Relaxed structures from a DFT study of an adlayer of Me-amd on Al/Sc-terminated Al3Sc(111)

They can include metastable forms and reference structures, such as a clean host or a free molecule. Learned potentials proposed many of the starting structures, and made any amorphous part.

A slab (Al84C20H45N10Sc28), relaxed in rev-vdW-DF2 with the first 56 atoms held:
187
Lattice="15.3199 0 0 -7.66 13.2674 0 0 0 27.5" pbc="T T F"
Sc 0 0 6
Al 7.66 0 6
Al 2.736 0.948 6
Al 10.396 0.948 6
Sc 5.471 1.895 6
Al 13.131 1.895 6
Al 0.547 2.843 6
Al 8.207 2.843 6
Al 3.283 3.791 6
Sc 10.943 3.791 6
Al -1.641 4.738 6
Al 6.019 4.738 6
Sc 1.094 5.686 6
Al 8.754 5.686 6
Al -3.83 6.634 6
Al 3.83 6.634 6
Al -1.094 7.581 6
Sc 6.566 7.581 6
Al 1.641 8.529 6
Al 9.301 8.529 6
Sc -3.283 9.477 6
Al 4.377 9.477 6
Al -0.547 10.424 6
Al 7.113 10.424 6
Al -5.471 11.372 6
Sc 2.189 11.372 6
Al -2.736 12.32 6
Al 4.924 12.32 6
Al 6.019 0.316 8.364
Al 13.678 0.316 8.364
Al 1.094 1.264 8.364
Sc 8.754 1.264 8.364
Al 3.83 2.211 8.364
Al 11.49 2.211 8.364
Sc -1.094 3.159 8.364
Al 6.566 3.159 8.364
Al 1.641 4.107 8.364
Al 9.301 4.107 8.364
Sc 4.377 5.054 8.364
Al 12.037 5.054 8.364
Al -0.547 6.002 8.364
Al 7.113 6.002 8.364
Al 2.189 6.95 8.364
Sc 9.848 6.95 8.364
Al -2.736 7.897 8.364
Al 4.924 7.897 8.364
Sc 0 8.845 8.364
Al 7.66 8.845 8.364
Al -4.924 9.793 8.364
Al 2.736 9.793 8.364
Al -2.189 10.74 8.364
Sc 5.471 10.74 8.364
Al 0.547 11.688 8.364
Al 8.207 11.688 8.364
Sc -4.377 12.636 8.364
Al 3.283 12.636 8.364
Al 4.324 0.62 10.712
Al -0.565 1.583 10.693
Al 7.096 1.569 10.692
Al 4.923 3.537 10.712
Al 12.539 3.463 10.714
Al 2.744 5.381 10.721
Sc -2.133 6.321 10.712
Al 8.176 7.27 10.744
Al -4.334 8.202 10.736
Sc 3.327 8.231 10.725
Al -1.639 9.172 10.737
Al 1.088 10.113 10.733
Al 3.798 11.092 10.745
Al 6.555 12.017 10.709
Al 1.593 12.946 10.745
Al -5.987 12.955 10.734
Sc 2.18 2.535 10.758
Al 9.799 2.476 10.827
Al -0.029 4.357 10.832
Sc 7.684 4.436 10.752
Al 10.385 5.426 10.798
Al 5.499 6.312 10.789
Al 0.551 7.317 10.795
Sc 8.749 10.096 10.8
Al -3.857 11.056 10.766
Sc -1.148 12 10.841
Sc 12.009 0.612 10.877
Al 6.012 9.228 10.878
Sc 5.424 1.905 12.938
Sc 0.038 0.039 12.973
Al 3.843 6.52 13.035
Al -3.751 6.653 13.038
Al 9.409 8.315 13.02
Al 1.698 8.622 13.01
Al 7.637 0.108 13.121
Al 13.292 1.971 13.05
Al 8.028 2.814 13.101
Al 3.43 3.826 13.063
Al -1.755 4.684 13.09
Sc 1.106 5.686 13.134
Al -0.522 10.266 13.098
Al -5.455 11.478 13.114
Sc 10.849 3.807 13.16
Sc 6.545 7.673 13.241
Sc -3.277 9.501 13.242
Al 4.376 9.618 13.186
Sc 2.159 11.43 13.232
Al 2.744 0.972 13.263
Al 10.295 0.967 13.291
Al 5.999 4.768 13.267
Al -1.074 7.588 13.279
Al 7.107 10.571 13.267
Al 0.559 2.792 13.367
Al 8.65 5.707 13.379
Al 4.959 12.337 13.48
Al -2.755 12.386 13.496
N 10.377 2.306 14.716
N 0.616 4.213 14.712
N -0.245 6.53 14.707
C 9.153 3.17 14.819
N 9.522 4.62 14.76
C -0.609 5.08 14.795
N 4.941 8.742 14.961
N 7.18 9.399 14.962
H 2.886 8.45 15.25
H 9.136 10.137 15.212
N -3.154 9.928 15.44
N 2.607 11.607 15.416
N -2.607 12.181 15.437
N 4.812 12.312 15.445
H 5.716 0.894 15.516
H -3.392 7.851 15.536
H 0.544 11.229 15.487
C 6.133 8.816 15.593
H 6.71 13.186 15.564
H 12.076 1.554 15.693
H 2.243 3.325 15.708
H 0.32 8.285 15.714
H 10.134 6.349 15.778
C 3.823 8.261 15.789
C 8.395 9.554 15.778
C 11.124 2.043 15.949
C 0.195 7.212 15.932
H 8.012 1.74 15.971
C 8.28 2.807 16.016
H 7.35 3.397 16.012
H -1.771 3.684 15.97
C 1.36 3.94 15.951
C -1.486 4.747 15.997
C 9.844 5.312 16.015
H -2.404 5.355 15.979
H 3.881 7.178 15.995
H 8.857 8.583 16.023
C -2.897 11.053 16.106
C 3.715 11.893 16.098
C 5.323 0.127 16.203
C -3.321 8.706 16.227
C 1.398 11.302 16.182
C 5.99 12.674 16.224
H 1.162 6.837 16.314
H 1.729 4.856 16.442
H 11.363 2.964 16.505
H 10.569 1.369 16.631
H 10.684 4.856 16.564
H 4.416 0.544 16.679
H 0.753 3.375 16.683
H 8.972 5.354 16.697
H -0.548 7.121 16.746
H 3.775 8.817 16.741
H 8.178 10.104 16.71
H 1.458 10.334 16.717
H 6.51 11.798 16.655
H -4.245 8.708 16.836
H -2.463 8.511 16.895
H 1.149 12.096 16.91
H 13.417 0.109 17.045
H 8.797 2.987 16.978
H -0.972 4.933 16.959
C 6.291 8.244 16.981
H -1.566 13.243 16.978
H 5.634 7.382 17.13
H 7.319 7.92 17.168
C -2.905 11.095 17.617
C 3.765 11.764 17.605
H 6.033 9 17.744
H 4.739 11.377 17.933
H -1.873 11.112 18.01
H 2.983 11.101 17.987
H -3.401 12.005 17.978
H -3.412 10.23 18.054
H 3.634 12.749 18.085

A slab (Al84C20H45N10Sc28), relaxed in rev-vdW-DF2 with the first 56 atoms held:
187
Lattice="15.3199 0 0 -7.66 13.2674 0 0 0 27.5" pbc="T T F"
Sc 0 0 6
Al 7.66 0 6
Al 2.736 0.948 6
Al 10.396 0.948 6
Sc 5.471 1.895 6
Al 13.131 1.895 6
Al 0.547 2.843 6
Al 8.207 2.843 6
Al 3.283 3.791 6
Sc 10.943 3.791 6
Al -1.641 4.738 6
Al 6.019 4.738 6
Sc 1.094 5.686 6
Al 8.754 5.686 6
Al -3.83 6.634 6
Al 3.83 6.634 6
Al -1.094 7.581 6
Sc 6.566 7.581 6
Al 1.641 8.529 6
Al 9.301 8.529 6
Sc -3.283 9.477 6
Al 4.377 9.477 6
Al -0.547 10.424 6
Al 7.113 10.424 6
Al -5.471 11.372 6
Sc 2.189 11.372 6
Al -2.736 12.32 6
Al 4.924 12.32 6
Al 6.019 0.316 8.364
Al 13.678 0.316 8.364
Al 1.094 1.264 8.364
Sc 8.754 1.264 8.364
Al 3.83 2.211 8.364
Al 11.49 2.211 8.364
Sc -1.094 3.159 8.364
Al 6.566 3.159 8.364
Al 1.641 4.107 8.364
Al 9.301 4.107 8.364
Sc 4.377 5.054 8.364
Al 12.037 5.054 8.364
Al -0.547 6.002 8.364
Al 7.113 6.002 8.364
Al 2.189 6.95 8.364
Sc 9.848 6.95 8.364
Al -2.736 7.897 8.364
Al 4.924 7.897 8.364
Sc 0 8.845 8.364
Al 7.66 8.845 8.364
Al -4.924 9.793 8.364
Al 2.736 9.793 8.364
Al -2.189 10.74 8.364
Sc 5.471 10.74 8.364
Al 0.547 11.688 8.364
Al 8.207 11.688 8.364
Sc -4.377 12.636 8.364
Al 3.283 12.636 8.364
Al 4.324 0.622 10.71
Al -0.565 1.584 10.693
Al 7.096 1.567 10.692
Al 4.923 3.537 10.711
Al 12.539 3.463 10.715
Al 2.744 5.381 10.721
Sc -2.133 6.321 10.712
Al 8.175 7.271 10.742
Al -4.333 8.201 10.736
Sc 3.326 8.231 10.726
Al -1.64 9.171 10.737
Al 1.088 10.114 10.732
Al 3.798 11.092 10.745
Al 6.555 12.018 10.709
Al 1.592 12.946 10.747
Al -5.987 12.955 10.734
Sc 2.181 2.536 10.758
Al 9.8 2.476 10.826
Al -0.029 4.358 10.833
Sc 7.684 4.436 10.751
Al 10.385 5.428 10.8
Al 5.499 6.312 10.789
Al 0.55 7.318 10.797
Sc 8.748 10.097 10.799
Al -3.858 11.058 10.767
Sc -1.149 12 10.841
Sc 12.009 0.612 10.877
Al 6.012 9.228 10.878
Sc 5.426 1.905 12.936
Sc 0.037 0.038 12.973
Al 3.843 6.52 13.035
Al -3.747 6.655 13.044
Al 9.407 8.315 13.015
Al 1.697 8.621 13.011
Al 7.633 0.105 13.125
Al 13.291 1.971 13.052
Al 8.03 2.812 13.094
Al 3.432 3.826 13.064
Al -1.754 4.685 13.09
Sc 1.104 5.686 13.135
Al -0.519 10.267 13.092
Al -5.455 11.479 13.12
Sc 10.849 3.807 13.162
Sc 6.546 7.672 13.241
Sc -3.279 9.505 13.239
Al 4.376 9.617 13.186
Sc 2.159 11.429 13.232
Al 2.746 0.972 13.262
Al 10.294 0.965 13.291
Al 6 4.768 13.265
Al -1.082 7.589 13.292
Al 7.108 10.571 13.268
Al 0.559 2.791 13.368
Al 8.65 5.706 13.379
Al 4.958 12.336 13.481
Al -2.759 12.394 13.512
N 10.375 2.304 14.716
N 0.617 4.211 14.714
N -0.242 6.529 14.711
C 9.15 3.167 14.816
N 9.518 4.617 14.762
C -0.606 5.079 14.796
N 4.942 8.741 14.96
N 7.182 9.396 14.962
H 9.138 10.133 15.211
H 2.887 8.449 15.25
N -3.12 9.923 15.435
N 2.605 11.603 15.418
N -2.572 12.176 15.447
N 4.81 12.311 15.446
H -3.767 7.939 15.549
H 0.542 11.226 15.491
H 5.249 0.991 15.563
C 6.134 8.814 15.593
H 6.705 13.193 15.565
H 12.073 1.555 15.698
H 2.243 3.32 15.71
H 0.326 8.282 15.721
H 10.094 6.349 15.793
C 3.825 8.26 15.789
C 8.397 9.552 15.778
H 7.994 1.735 15.947
C 0.208 7.206 15.934
C 11.119 2.042 15.951
C 8.27 2.799 16.006
H 7.344 3.395 16.003
H -1.775 3.684 15.967
C 1.36 3.936 15.953
C -1.487 4.746 15.997
C 9.831 5.304 16.021
H -2.402 5.357 15.978
H 3.883 7.177 15.995
H 8.859 8.582 16.027
C -2.767 11.02 16.102
C 3.713 11.892 16.099
C 5.343 0.117 16.227
C -3.378 8.718 16.222
C 1.398 11.296 16.185
C 5.987 12.677 16.225
H 1.181 6.834 16.304
H 1.729 4.851 16.447
H 11.354 2.963 16.508
H 10.564 1.367 16.631
H 10.685 4.863 16.561
H 6.362 0.141 16.656
H 0.752 3.37 16.683
H 8.963 5.32 16.708
H -2.464 8.305 16.688
H 3.778 8.816 16.741
H 8.179 10.105 16.708
H 1.458 10.327 16.718
H 6.511 11.802 16.654
H -0.524 7.106 16.757
H 1.15 12.088 16.917
H 13.412 0.109 17.047
H 4.61 0.258 17.04
H 8.784 2.966 16.971
H -0.973 4.928 16.96
C 6.291 8.242 16.981
H -4.13 8.88 17.017
H 5.639 7.375 17.127
H 7.32 7.926 17.173
C -2.578 10.983 17.603
C 3.765 11.763 17.606
H 6.022 8.996 17.744
H -2.245 9.994 17.938
H 4.739 11.373 17.933
H -1.841 11.723 17.933
H 2.982 11.101 17.989
H -3.525 11.206 18.123
H 3.637 12.747 18.087

A slab (Al84C20H45N10Sc28), relaxed in rev-vdW-DF2 with the first 56 atoms held:
187
Lattice="15.3199 0 0 -7.66 13.2674 0 0 0 27.5" pbc="T T F"
Sc 0 0 6
Al 7.66 0 6
Al 2.736 0.948 6
Al 10.396 0.948 6
Sc 5.471 1.895 6
Al 13.131 1.895 6
Al 0.547 2.843 6
Al 8.207 2.843 6
Al 3.283 3.791 6
Sc 10.943 3.791 6
Al -1.641 4.738 6
Al 6.019 4.738 6
Sc 1.094 5.686 6
Al 8.754 5.686 6
Al -3.83 6.634 6
Al 3.83 6.634 6
Al -1.094 7.581 6
Sc 6.566 7.581 6
Al 1.641 8.529 6
Al 9.301 8.529 6
Sc -3.283 9.477 6
Al 4.377 9.477 6
Al -0.547 10.424 6
Al 7.113 10.424 6
Al -5.471 11.372 6
Sc 2.189 11.372 6
Al -2.736 12.32 6
Al 4.924 12.32 6
Al 6.019 0.316 8.364
Al 13.678 0.316 8.364
Al 1.094 1.264 8.364
Sc 8.754 1.264 8.364
Al 3.83 2.211 8.364
Al 11.49 2.211 8.364
Sc -1.094 3.159 8.364
Al 6.566 3.159 8.364
Al 1.641 4.107 8.364
Al 9.301 4.107 8.364
Sc 4.377 5.054 8.364
Al 12.037 5.054 8.364
Al -0.547 6.002 8.364
Al 7.113 6.002 8.364
Al 2.189 6.95 8.364
Sc 9.848 6.95 8.364
Al -2.736 7.897 8.364
Al 4.924 7.897 8.364
Sc 0 8.845 8.364
Al 7.66 8.845 8.364
Al -4.924 9.793 8.364
Al 2.736 9.793 8.364
Al -2.189 10.74 8.364
Sc 5.471 10.74 8.364
Al 0.547 11.688 8.364
Al 8.207 11.688 8.364
Sc -4.377 12.636 8.364
Al 3.283 12.636 8.364
Al 4.323 0.621 10.712
Al -0.566 1.583 10.694
Al 7.095 1.568 10.692
Al 4.923 3.536 10.712
Al 12.538 3.463 10.715
Al 2.744 5.381 10.721
Sc -2.134 6.321 10.712
Al 8.176 7.27 10.744
Al -4.335 8.201 10.736
Sc 3.326 8.231 10.725
Al -1.64 9.171 10.736
Al 1.087 10.113 10.732
Al 3.797 11.091 10.745
Al 6.554 12.017 10.709
Al 1.592 12.945 10.745
Al -5.988 12.955 10.734
Sc 2.18 2.535 10.757
Al 9.798 2.475 10.827
Al -0.029 4.357 10.832
Sc 7.683 4.435 10.752
Al 10.384 5.426 10.798
Al 5.498 6.311 10.789
Al 0.55 7.317 10.795
Sc 8.748 10.095 10.8
Al -3.858 11.056 10.766
Sc -1.149 12 10.841
Sc 12.008 0.612 10.877
Al 6.012 9.227 10.878
Sc 5.423 1.904 12.939
Sc 0.036 0.037 12.974
Al 3.843 6.52 13.035
Al -3.752 6.651 13.037
Al 9.408 8.314 13.021
Al 1.696 8.621 13.01
Al 7.636 0.107 13.119
Al 13.29 1.969 13.052
Al 8.027 2.813 13.101
Al 3.43 3.826 13.063
Al -1.756 4.683 13.089
Sc 1.105 5.685 13.135
Al -0.523 10.264 13.097
Al -5.457 11.477 13.115
Sc 10.848 3.805 13.161
Sc 6.544 7.672 13.241
Sc -3.277 9.499 13.242
Al 4.374 9.617 13.186
Sc 2.157 11.429 13.231
Al 2.743 0.971 13.261
Al 10.294 0.966 13.292
Al 5.999 4.767 13.266
Al -1.075 7.586 13.28
Al 7.104 10.57 13.268
Al 0.558 2.79 13.366
Al 8.649 5.705 13.379
Al 4.956 12.336 13.486
Al -2.756 12.386 13.496
N 10.376 2.305 14.717
N 0.615 4.21 14.711
N -0.247 6.527 14.708
C 9.152 3.169 14.82
N 9.521 4.619 14.761
C -0.61 5.077 14.794
N 4.938 8.741 14.961
N 7.177 9.397 14.961
H 9.132 10.136 15.211
H 2.882 8.453 15.252
N -3.156 9.926 15.439
N 2.596 11.606 15.416
N -2.611 12.18 15.437
H 5.717 0.891 15.518
H -3.384 7.848 15.535
H 0.531 11.238 15.482
N 4.803 12.305 15.451
C 6.13 8.815 15.592
H 6.705 13.169 15.576
H 12.073 1.55 15.696
H 2.243 3.324 15.707
H 0.317 8.282 15.715
H 10.132 6.348 15.779
C 3.82 8.262 15.79
C 8.392 9.553 15.777
C 0.193 7.208 15.933
H 8.009 1.738 15.971
C 11.122 2.041 15.951
C 8.278 2.805 16.017
H 7.349 3.397 16.013
H -1.772 3.68 15.968
C 1.359 3.937 15.95
C -1.487 4.743 15.997
C 9.843 5.311 16.016
H -2.406 5.351 15.979
H 3.876 7.179 15.995
H 8.854 8.583 16.023
C -2.903 11.052 16.105
C 3.703 11.89 16.101
C 5.315 0.127 16.203
C -3.321 8.704 16.226
C 1.384 11.306 16.179
C 5.979 12.665 16.235
H 1.16 6.834 16.314
H 1.724 4.853 16.445
H 11.362 2.961 16.506
H 10.566 1.368 16.633
H 10.684 4.855 16.564
H 4.404 0.548 16.668
H 0.752 3.369 16.68
H 8.972 5.352 16.698
H -0.549 7.116 16.747
H 3.774 8.818 16.742
H 8.174 10.104 16.708
H 1.438 10.337 16.713
H 6.492 11.789 16.673
H -4.248 8.701 16.829
H -2.466 8.513 16.899
H 1.137 12.101 16.908
H 8.796 2.985 16.978
H -0.974 4.928 16.959
C 6.289 8.244 16.98
H -1.582 13.242 16.986
H 13.405 0.105 17.051
H 5.625 7.388 17.136
H 7.315 7.91 17.162
C -2.919 11.092 17.617
C 3.747 11.761 17.608
H 6.043 9.004 17.744
H 4.721 11.378 17.942
H -3.455 10.24 18.047
H -1.89 11.077 18.015
H 2.966 11.094 17.986
H -3.391 12.014 17.979
H 3.608 12.745 18.088

A slab (Al84C24H54N12Sc28), relaxed in rev-vdW-DF2 with the first 56 atoms held:
202
Lattice="15.3199 0 0 -7.66 13.2674 0 0 0 27.5" pbc="T T F"
Sc 0 0 6
Al 7.66 0 6
Al 2.736 0.948 6
Al 10.396 0.948 6
Sc 5.471 1.895 6
Al 13.131 1.895 6
Al 0.547 2.843 6
Al 8.207 2.843 6
Al 3.283 3.791 6
Sc 10.943 3.791 6
Al -1.641 4.738 6
Al 6.019 4.738 6
Sc 1.094 5.686 6
Al 8.754 5.686 6
Al -3.83 6.634 6
Al 3.83 6.634 6
Al -1.094 7.581 6
Sc 6.566 7.581 6
Al 1.641 8.529 6
Al 9.301 8.529 6
Sc -3.283 9.477 6
Al 4.377 9.477 6
Al -0.547 10.424 6
Al 7.113 10.424 6
Al -5.471 11.372 6
Sc 2.189 11.372 6
Al -2.736 12.32 6
Al 4.924 12.32 6
Al 6.019 0.316 8.364
Al 13.678 0.316 8.364
Al 1.094 1.264 8.364
Sc 8.754 1.264 8.364
Al 3.83 2.211 8.364
Al 11.49 2.211 8.364
Sc -1.094 3.159 8.364
Al 6.566 3.159 8.364
Al 1.641 4.107 8.364
Al 9.301 4.107 8.364
Sc 4.377 5.054 8.364
Al 12.037 5.054 8.364
Al -0.547 6.002 8.364
Al 7.113 6.002 8.364
Al 2.189 6.95 8.364
Sc 9.848 6.95 8.364
Al -2.736 7.897 8.364
Al 4.924 7.897 8.364
Sc 0 8.845 8.364
Al 7.66 8.845 8.364
Al -4.924 9.793 8.364
Al 2.736 9.793 8.364
Al -2.189 10.74 8.364
Sc 5.471 10.74 8.364
Al 0.547 11.688 8.364
Al 8.207 11.688 8.364
Sc -4.377 12.636 8.364
Al 3.283 12.636 8.364
Al -0.538 1.558 10.714
Al 7.076 1.559 10.747
Sc 2.183 2.547 10.711
Al 4.941 3.465 10.725
Al 12.541 3.477 10.704
Al 2.748 5.393 10.705
Sc -2.139 6.328 10.722
Al -4.337 8.198 10.747
Sc 3.313 8.237 10.742
Al 1.099 10.108 10.664
Al 3.851 11.089 10.677
Al 1.606 12.98 10.676
Al 4.335 0.595 10.757
Al 9.794 2.469 10.834
Al -0.038 4.363 10.827
Sc 7.659 4.418 10.847
Al 10.373 5.426 10.802
Al 5.495 6.328 10.775
Al 8.165 7.25 10.757
Al 0.55 7.306 10.777
Al -1.639 9.165 10.762
Sc 8.738 10.075 10.79
Al -3.858 11.064 10.777
Sc -1.093 11.967 10.81
Al 6.568 12.025 10.755
Al -6.015 12.948 10.776
Sc 12.035 0.623 10.855
Al 6.001 9.222 10.86
Al 3.396 3.854 12.922
Sc 2.166 11.441 12.889
Al 13.289 2.03 12.986
Al 3.872 6.534 13.009
Al 9.399 8.31 13.025
Al 1.631 8.712 13.005
Al 7.694 0.043 13.119
Al 2.684 0.93 13.094
Sc 10.865 3.808 13.138
Al -1.746 4.71 13.116
Sc 1.12 5.726 13.092
Al -3.745 6.652 13.07
Al -2.849 12.325 13.106
Sc -0.011 0.026 13.25
Sc 5.394 1.867 13.236
Al 8.072 2.744 13.15
Al 4.291 9.638 13.186
Al 7.047 10.533 13.19
Al -5.477 11.418 13.158
Al 10.36 0.907 13.333
Al 0.576 2.849 13.29
Al -1.048 7.622 13.264
Sc 6.546 7.699 13.264
Sc -3.273 9.488 13.263
Al 8.678 5.69 13.387
Al 5.96 4.778 13.517
Al -0.504 10.436 13.458
Al 4.879 12.299 13.496
N 10.514 2.305 14.694
N 0.672 4.237 14.665
N -0.211 6.548 14.697
N 9.528 4.579 14.781
C -0.557 5.092 14.798
C 9.249 3.108 14.853
N 4.802 8.802 15.009
N 7.03 9.435 14.984
H 2.89 7.948 15.099
H 9.07 9.898 15.137
N 5.174 2.304 15.415
N -2.751 9.556 15.439
N -0.733 10.681 15.402
H 0.982 11.87 15.443
N 5.794 4.542 15.469
H -4.508 8.436 15.527
H 3.285 11.279 15.529
N 5.034 12.397 15.46
N 7.209 13.197 15.461
H 4.917 0.227 15.56
H 1.574 0.439 15.602
H 12.309 1.684 15.592
H 2.329 3.329 15.59
H 6.777 6.365 15.695
H 0.451 8.273 15.696
C 5.923 9.094 15.684
C 1.56 4.087 15.826
H 9.968 6.357 15.808
C 3.65 8.338 15.792
C 8.22 9.692 15.802
C 11.351 2.143 15.886
C 0.137 7.245 15.942
H 8.217 1.61 16.024
H -1.609 3.678 16.041
C -1.367 4.75 16.041
C 9.912 5.276 16.016
C 8.5 2.673 16.105
C 5.314 3.444 16.085
H 2.101 5.017 16.082
H -2.307 5.325 16.054
C -1.744 10.126 16.093
C 6.105 12.867 16.126
C 4.82 1.119 16.199
H 7.591 3.266 16.228
C -3.781 8.882 16.224
C 0.334 11.33 16.152
C 3.888 11.904 16.211
C 0.697 0.354 16.262
C 6.178 5.666 16.309
H 11.581 3.102 16.373
H 10.896 4.974 16.412
H 8.485 8.821 16.425
H 3.188 9.156 16.369
H 8.089 10.579 16.445
H 0.963 6.761 16.492
H 3.91 7.513 16.474
H 3.775 1.137 16.564
H 10.88 1.491 16.646
H -0.728 7.318 16.63
H 3.23 12.709 16.587
H 0.545 1.343 16.734
H 1.016 3.744 16.727
H 5.316 6.22 16.717
H 0.963 10.609 16.712
H 9.167 5.128 16.82
H -3.377 8.049 16.83
H -4.335 9.572 16.887
H -0.044 12.085 16.865
H 9.117 2.795 17.015
H -0.823 4.977 16.978
H 5.493 0.981 17.067
H 4.176 11.267 17.065
H -6.705 12.894 17.057
H 6.82 5.362 17.157
C 5.986 9.039 17.191
H 6.657 8.235 17.532
C 4.966 3.525 17.555
H 5.005 8.884 17.645
H 6.401 9.98 17.578
C -1.696 10.181 17.602
C 6.041 13.058 17.627
H 4.169 2.818 17.812
H 4.632 4.532 17.831
H 14.15 0.755 17.902
H -1.839 11.219 17.947
H -0.715 9.853 17.976
H 5.013 13.043 18.003
H -2.466 9.562 18.071
H 5.841 3.28 18.182
H 6.613 12.282 18.164

A slab (Al84C24H54N12Sc28), relaxed in rev-vdW-DF2 with the first 56 atoms held:
202
Lattice="15.3199 0 0 -7.66 13.2674 0 0 0 27.5" pbc="T T F"
Sc 0 0 6
Al 7.66 0 6
Al 2.736 0.948 6
Al 10.396 0.948 6
Sc 5.471 1.895 6
Al 13.131 1.895 6
Al 0.547 2.843 6
Al 8.207 2.843 6
Al 3.283 3.791 6
Sc 10.943 3.791 6
Al -1.641 4.738 6
Al 6.019 4.738 6
Sc 1.094 5.686 6
Al 8.754 5.686 6
Al -3.83 6.634 6
Al 3.83 6.634 6
Al -1.094 7.581 6
Sc 6.566 7.581 6
Al 1.641 8.529 6
Al 9.301 8.529 6
Sc -3.283 9.477 6
Al 4.377 9.477 6
Al -0.547 10.424 6
Al 7.113 10.424 6
Al -5.471 11.372 6
Sc 2.189 11.372 6
Al -2.736 12.32 6
Al 4.924 12.32 6
Al 6.019 0.316 8.364
Al 13.678 0.316 8.364
Al 1.094 1.264 8.364
Sc 8.754 1.264 8.364
Al 3.83 2.211 8.364
Al 11.49 2.211 8.364
Sc -1.094 3.159 8.364
Al 6.566 3.159 8.364
Al 1.641 4.107 8.364
Al 9.301 4.107 8.364
Sc 4.377 5.054 8.364
Al 12.037 5.054 8.364
Al -0.547 6.002 8.364
Al 7.113 6.002 8.364
Al 2.189 6.95 8.364
Sc 9.848 6.95 8.364
Al -2.736 7.897 8.364
Al 4.924 7.897 8.364
Sc 0 8.845 8.364
Al 7.66 8.845 8.364
Al -4.924 9.793 8.364
Al 2.736 9.793 8.364
Al -2.189 10.74 8.364
Sc 5.471 10.74 8.364
Al 0.547 11.688 8.364
Al 8.207 11.688 8.364
Sc -4.377 12.636 8.364
Al 3.283 12.636 8.364
Al -0.556 1.585 10.678
Al 4.939 3.5 10.748
Al 12.539 3.466 10.701
Sc 7.696 4.44 10.732
Al 2.739 5.378 10.711
Sc -2.134 6.32 10.702
Al 8.18 7.278 10.729
Al -4.339 8.198 10.72
Sc 3.322 8.237 10.717
Al -1.642 9.168 10.723
Al 1.092 10.116 10.727
Al 3.796 11.094 10.743
Al 6.545 12.009 10.689
Al -5.997 12.94 10.696
Al 4.355 0.617 10.812
Al 7.057 1.566 10.754
Al 9.791 2.467 10.819
Al -0.022 4.35 10.838
Al 10.389 5.427 10.778
Al 5.496 6.318 10.761
Al 0.548 7.319 10.786
Sc 8.753 10.102 10.797
Al -3.843 11.061 10.764
Sc -1.135 11.988 10.813
Al 1.586 12.955 10.753
Sc 12.015 0.614 10.861
Sc 2.2 2.497 10.873
Al 6.01 9.228 10.865
Sc 0.016 0.029 12.923
Al 13.287 1.979 13.021
Al 3.386 3.94 13.01
Al -3.762 6.648 13.021
Al 3.836 6.559 13.028
Al 9.398 8.309 12.997
Al 1.691 8.628 13.009
Al 7.635 0.114 13.128
Al 8.04 2.817 13.088
Sc 10.847 3.813 13.129
Al -1.777 4.695 13.072
Al 6.027 4.856 13.088
Sc 1.078 5.717 13.132
Al -0.529 10.272 13.068
Al -5.442 11.479 13.069
Sc 6.553 7.693 13.223
Sc -3.29 9.482 13.202
Al 4.37 9.616 13.177
Al 7.1 10.575 13.249
Sc 2.159 11.423 13.232
Al 10.309 0.956 13.252
Sc 5.365 1.99 13.264
Al -1.107 7.604 13.254
Al 0.52 2.814 13.38
Al 8.657 5.701 13.387
Al 2.705 0.857 13.511
Al 4.953 12.336 13.452
Al -2.641 12.319 13.584
N 10.445 2.295 14.664
N 0.542 4.258 14.71
N -0.3 6.568 14.696
C 9.195 3.12 14.808
N 9.511 4.582 14.765
C -0.677 5.123 14.787
N 4.948 8.73 14.949
N 7.179 9.414 14.947
H 2.898 8.411 15.244
H 9.144 10.131 15.177
N 4.55 2.557 15.403
N -3.159 9.758 15.422
N 2.666 11.513 15.416
N 4.834 12.32 15.417
H 14.303 0.09 15.52
N 2.883 0.954 15.485
H 5.831 4.224 15.491
H -4.12 7.912 15.484
H 0.631 11.027 15.528
N -2.302 11.913 15.504
H 12.202 1.622 15.594
C 6.143 8.811 15.577
H -6.12 12.632 15.577
H 6.052 0.603 15.735
H 2.273 3.638 15.695
H 0.166 8.355 15.696
H 10.01 6.319 15.828
C 3.841 8.231 15.779
C 8.397 9.57 15.756
C 11.219 2.03 15.879
C 0.118 7.275 15.914
H 8.15 1.619 15.951
C 8.409 2.686 16.035
H -1.832 3.731 15.966
C 1.286 4.043 15.952
C -1.552 4.794 15.991
C 9.812 5.256 16.034
H -2.472 5.399 15.973
H 3.91 7.147 15.978
H 8.849 8.6 16.017
C 3.665 1.837 16.111
H 7.488 3.265 16.132
C 5.105 3.7 16.129
C -2.626 10.761 16.115
C 3.774 11.834 16.083
C -3.578 8.575 16.171
C 1.507 11.092 16.197
C 6.005 12.739 16.176
C 2.036 0.062 16.27
H 1.117 6.972 16.279
C -1.71 12.958 16.333
H 4.326 4.445 16.389
H 10.726 1.286 16.534
H 11.399 2.94 16.471
H 10.7 4.852 16.549
H 1.449 4.974 16.519
H 6.619 11.889 16.53
H 0.782 3.321 16.627
H -2.726 7.992 16.567
H 8.958 5.209 16.737
H -0.601 7.133 16.743
H 3.792 8.777 16.736
H 1.632 10.092 16.656
H 8.188 10.135 16.682
H -0.702 12.692 16.694
H 1.245 0.605 16.82
H 13.406 0.101 17.046
H 8.989 2.821 16.967
H -1.038 4.982 16.954
C 6.313 8.23 16.961
H -4.257 8.818 17.01
H 1.256 11.814 16.995
H -5.043 12.72 16.986
H 5.623 3.411 17.06
H 5.662 7.361 17.108
H 7.344 7.912 17.141
H -2.332 13.199 17.214
C 3.537 2.054 17.604
C -2.342 10.631 17.598
C 3.865 11.663 17.584
H 6.052 8.977 17.733
H 3.212 3.085 17.812
H -1.324 10.98 17.825
H 4.873 11.345 17.883
H -2.433 9.601 17.951
H 3.146 10.927 17.958
H 2.819 1.375 18.069
H 4.51 1.925 18.102
H 3.662 12.618 18.1
H -3.03 11.257 18.189
